Relaxed crystal structures

KCl2 (I4/mmm), relaxed in r2SCAN+rVV10:
{"group": "I4/mmm", "cell": {"a": 4.246, "c": 20.271}, "sites": [["K", "4e", 0, 0, 0.1557], ["Cl", "4e", 0, 0, 0.3118], ["Cl", "4e", 0, 0, 0.4469]]}

K2LiRhCl6 (Fm-3m), relaxed in r2SCAN+rVV10:
{"group": "Fm-3m", "cell": {"a": 9.696}, "sites": [["K", "8c", 0.25, 0.25, 0.25], ["Rh", "4a", 0, 0, 0], ["Li", "4b", 0.5, 0.5, 0.5], ["Cl", "24e", 0.2416, 0, 0]]}

K2LiRhCl6 (P-3m1), relaxed in r2SCAN+rVV10:
{"group": "P-3m1", "cell": {"a": 6.777, "c": 5.942}, "sites": [["K", "2d", "1/3", "2/3", 0.7896], ["Rh", "1a", 0, 0, 0], ["Li", "1b", 0, 0, 0.5], ["Cl", "6i", 0.1625, -0.1625, 0.231]]}

K2LiRhCl6 (C2/m), relaxed in r2SCAN+rVV10:
{"group": "C2/m", "cell": {"a": 11.606, "b": 6.804, "c": 6.027, "beta": 99.18}, "sites": [["K", "4i", 0.33, 0, 0.771], ["Rh", "2a", 0, 0, 0], ["Li", "2c", 0, 0, 0.5], ["Cl", "4i", 0.1657, 0, 0.2826], ["Cl", "8j", -0.0828, 0.2416, 0.2046]]}

K2LiCoCl6 (C2/m), relaxed in r2SCAN+rVV10:
{"group": "C2/m", "cell": {"a": 11.5, "b": 6.722, "c": 5.913, "beta": 97.63}, "sites": [["K", "4i", 0.3287, 0, 0.7691], ["Co", "2a", 0, 0, 0], ["Li", "2c", 0, 0, 0.5], ["Cl", "4i", 0.1624, 0, 0.2645], ["Cl", "8j", -0.0797, 0.2368, 0.203]]}

K2TiBrCl5 (I4mm), relaxed in r2SCAN+rVV10:
{"group": "I4mm", "cell": {"a": 6.883, "c": 9.927}, "sites": [["K", "4b", 0, 0.5, 0.25], ["Ti", "2a", 0, 0, -0.0027], ["Br", "2a", 0, 0, 0.2517], ["Cl", "2a", 0, 0, 0.7613], ["Cl", "8c", 0.24, 0.24, 0.0014]]}

K2NaCoCl6 (I4/m), relaxed in r2SCAN+rVV10:
{"group": "I4/m", "cell": {"a": 6.832, "c": 10.007}, "sites": [["K", "4d", 0, 0.5, 0.25], ["Co", "2a", 0, 0, 0], ["Na", "2b", 0, 0, 0.5], ["Cl", "4e", 0, 0, 0.2266], ["Cl", "8h", 0.1801, 0.2766, 0]]}

K2NaCoCl6 (C2/m), relaxed in r2SCAN+rVV10:
{"group": "C2/m", "cell": {"a": 11.5, "b": 6.76, "c": 6.453, "beta": 102.61}, "sites": [["K", "4i", 0.327, 0, 0.7736], ["Co", "2a", 0, 0, 0], ["Na", "2c", 0, 0, 0.5], ["Cl", "4i", 0.1675, 0, 0.2689], ["Cl", "8j", -0.0816, 0.2372, 0.1716]]}

K2NaCoCl6 (C2/m), relaxed in r2SCAN+rVV10:
{"group": "C2/m", "cell": {"a": 12.088, "b": 6.845, "c": 7.043, "beta": 126.61}, "sites": [["K", "4i", 0.2517, 0, 0.7497], ["Co", "2a", 0, 0, 0], ["Na", "2d", 0, 0.5, 0.5], ["Cl", "4i", 0.2276, 0, 0.1662], ["Cl", "8j", -0.0339, 0.2321, 0.7421]]}

K2NaCoCl6 (R-3), relaxed in r2SCAN+rVV10:
{"group": "R-3", "cell": {"a": 7.007, "c": 16.495}, "sites": [["K", "6c", 0, 0, 0.2494], ["Co", "3a", 0, 0, 0], ["Na", "3b", 0, 0, 0.5], ["Cl", "18f", 0.2021, 0.2989, 0.0784]]}
